Relaxed structures: Sc4AsSe3

Films of Sc4AsSe3 with (100) faces were cut to different thicknesses. Each has the bulk's composition, and bare surfaces. The in-plane lattice was held at the bulk's, and all atoms relaxed.

The (100) surface of Sc4AsSe3 (I4/mmm), 5.4 Å film, relaxed in r2SCAN (VASP):
16
Lattice="10.984 0 0 0 5.4658 0 0 0 15.697" pbc="T T F"
Se 0 2.733 6.242
Se 2.727 0 6.25
Se 8.257 0 6.25
As 5.492 2.733 6.261
Sc 5.492 0 6.73
Sc 2.819 2.733 6.738
Sc 8.165 2.733 6.738
Sc 0 0 6.759
Sc 5.492 2.733 8.938
Sc 2.673 0 8.959
Sc 8.311 0 8.959
Sc 0 2.733 8.967
As 0 0 9.436
Se 2.765 2.733 9.447
Se 8.219 2.733 9.447
Se 5.492 0 9.455

The (100) surface of Sc4AsSe3 (I4/mmm), 5.4 Å film, relaxed in PBEsol (GPAW):
16
Lattice="10.8163 0 0 0 5.3942 0 0 0 15.697" pbc="T T F"
Se 0 2.697 6.249
Se 2.689 0 6.258
Se 8.128 0 6.258
As 5.408 2.697 6.268
Sc 5.408 0 6.746
Sc 0 0 6.77
Sc 2.763 2.697 6.755
Sc 8.054 2.697 6.755
Sc 2.645 0 8.942
Sc 8.171 0 8.942
Sc 5.408 2.697 8.927
Sc 0 2.697 8.951
As 0 0 9.429
Se 5.408 0 9.448
Se 2.719 2.697 9.439
Se 8.097 2.697 9.439
